Relaxed surfaces of NaSnP (R3m)

Miller indices refer to the conventional cell with roughly a = 3.9 Å, c = 17.2 Å. A slab's termination, or an adsorbate's site, needn't be the most stable one. Unless it was free, the lattice is the bulk crystal's, which may come from another functional.

A (0001) slab (3 Na, 3 P and 3 Sn atoms), relaxed in r2SCAN+rVV10 with the first 3 atoms held:
9
Lattice="3.8702 0 0 -1.9351 3.3517 0 0 0 29.9358" pbc="T T F"
Na 0 2.234 13.338
P 1.935 1.117 15.277
Sn 0 0 16.598
Na 0 0 7.452
P 0 2.234 9.258
Sn 1.935 1.117 10.598
Na 1.935 1.117 19.327
P 0 0 21.125
Sn 0 2.234 22.455

A (11-20) slab (16 Na, 16 P and 16 Sn atoms), relaxed in r2SCAN+rVV10 with the first 18 atoms held:
48
Lattice="6.7035 0 0 -2.2345 11.855 0 0 0 30.301" pbc="T T F"
Sn 1.117 2.656 13.215
P 3.352 3.977 13.215
Na 5.586 5.917 13.215
Sn 3.352 8.584 13.215
P -1.117 9.905 13.215
Na 1.117 11.845 13.215
Sn 4.469 2.656 15.15
P 0 3.977 15.15
Na 2.234 5.917 15.15
Sn 0 8.584 15.15
P 2.234 9.905 15.15
Na 4.469 11.845 15.15
Sn 1.117 2.656 17.086
P 3.352 3.977 17.086
Na 5.586 5.917 17.086
Sn 3.352 8.584 17.086
P -1.117 9.905 17.086
Na 1.117 11.845 17.086
Na 6.497 -0.001 7.469
P 2.26 9.908 7.468
Sn 0.334 8.441 7.931
Sn 0.996 2.805 8.984
Na 5.277 5.564 9.03
P 3.431 3.159 9.101
Na 3.381 0.031 9.256
P -1.158 10.041 9.342
Sn 3.401 8.562 9.357
Na 2.277 5.609 10.91
P -0.008 3.804 11.137
Sn 0.02 8.619 11.267
P 2.26 9.899 11.3
Sn 4.442 2.534 11.364
Na 4.408 11.842 11.407
Na 2.173 5.915 18.894
Sn -0.027 8.462 18.937
Sn 4.489 2.692 19.034
P 0.025 3.972 19.001
P 2.226 9.732 19.164
Na 4.511 11.537 19.391
Sn 1.167 2.634 20.944
P 3.311 4.113 20.959
Na -1.088 5.958 21.045
P -1.038 9.087 21.2
Sn 3.23 8.732 21.317
Na 0.808 11.492 21.271
Sn 4.803 2.513 22.37
P 0.025 3.981 22.833
Na 2.028 5.927 22.832

A (0001) slab (6 Na, 6 P and 6 Sn atoms), relaxed in r2SCAN+rVV10 with the first 8 atoms held:
18
Lattice="3.8702 0 0 0 6.7035 0 0 0 32.6025" pbc="T T F"
Na 0 2.234 13.338
Na 1.935 5.586 13.338
P 1.935 1.117 15.277
P 0 4.469 15.277
Sn 0 0 16.598
Sn 1.935 3.352 16.598
Na 1.935 1.117 19.265
Na 0 4.469 19.265
Na 0 6.666 7.871
P 0 2.22 9.448
P 1.935 5.583 9.51
Sn 1.935 1.145 10.794
Sn 0 4.418 10.757
P 0 0.018 21.258
P 1.935 3.328 21.292
Sn 1.935 5.568 22.517
Sn 0 2.256 22.641
Na 0 6.655 24.698

A (01-18) slab (8 Na, 8 P and 8 Sn atoms), relaxed in r2SCAN+rVV10 with the first 9 atoms held:
24
Lattice="3.8702 0 0 0 10.7248 0 0 0 29.8873" pbc="T T F"
Na 1.935 2.351 12.967
Sn 1.935 7.877 13.215
P 1.935 5.285 13.349
Na 0 10.282 14.82
Sn 0 5.084 15.067
P 0 2.492 15.202
Na 1.935 7.489 16.672
Sn 1.935 2.291 16.92
P 1.935 10.423 17.054
Na 0 1.182 7.697
P 0 3.822 8.524
Na 1.935 7.925 9.398
P 1.935 0.107 9.468
Sn 1.935 2.857 9.874
Na 0 5.105 11.173
Sn 0 10.649 11.215
P 0 8.023 11.479
Na 0 4.738 18.529
Sn 0 10.234 18.783
P 0 7.647 18.922
Na 1.935 1.833 20.144
Sn 1.935 7.437 20.695
P 1.935 4.657 20.753
Sn 0 5.265 22.386

A (1 0 -1 10) slab (10 Na, 10 P and 10 Sn atoms), relaxed in r2SCAN+rVV10 with the first 15 atoms held:
30
Lattice="3.8702 0 0 0 12.6475 0 0 0 30.791" pbc="T T F"
Sn 1.935 0.546 12.123
Na 0 6.731 12.385
P 0 11.588 12.766
Sn 0 3.507 13.693
Na 1.935 9.691 13.956
P 1.935 1.901 14.337
Sn 1.935 6.468 15.264
Na 0 0.005 15.527
P 0 4.862 15.907
Sn 0 9.429 16.835
Na 1.935 2.966 17.098
P 1.935 7.823 17.478
Sn 1.935 12.389 18.406
Na 0 5.926 18.668
P 0 10.783 19.049
Sn 0 3.8 7.961
P 1.935 2.296 8.388
Sn 1.935 7.297 8.871
Na 0 0.284 9.037
P 0 5.68 9.663
Sn 0 10.163 10.545
Na 1.935 3.788 10.888
P 1.935 8.566 11.208
Sn 0 2.828 19.915
Na 1.935 8.855 20.101
P 1.935 1.164 20.644
Sn 1.935 5.971 21.42
Na 0 12.042 21.545
P 0 4.405 21.991
Na 1.935 2.737 23.021

A (0001) slab (9 Na, 9 P and 9 Sn atoms), relaxed in r2SCAN+rVV10 with the first 12 atoms held:
27
Lattice="6.7035 0 0 3.3517 5.8054 0 0 0 32.6025" pbc="T T F"
Na 2.234 0 13.338
Na 5.586 1.935 13.338
Na 2.234 3.87 13.338
P 4.469 0 15.277
P 1.117 1.935 15.277
P 4.469 3.87 15.277
Sn 0 0 16.598
Sn 3.352 1.935 16.598
Sn 6.703 3.87 16.598
Na 4.469 0 19.265
Na 1.117 1.935 19.265
Na 4.469 3.87 19.265
Na 0 0 7.668
Na 3.352 1.935 7.668
P 5.596 1.952 9.275
P 8.919 3.87 9.275
P 5.596 5.789 9.275
Sn 4.473 0.007 10.6
Sn 1.121 1.928 10.6
Sn 4.461 3.87 10.6
P 0 0 21.135
P 3.352 1.935 21.135
P 6.703 3.87 21.075
Sn 2.232 0.004 22.45
Sn 5.584 1.931 22.45
Sn 2.239 3.87 22.45
Na 6.703 3.87 24.59
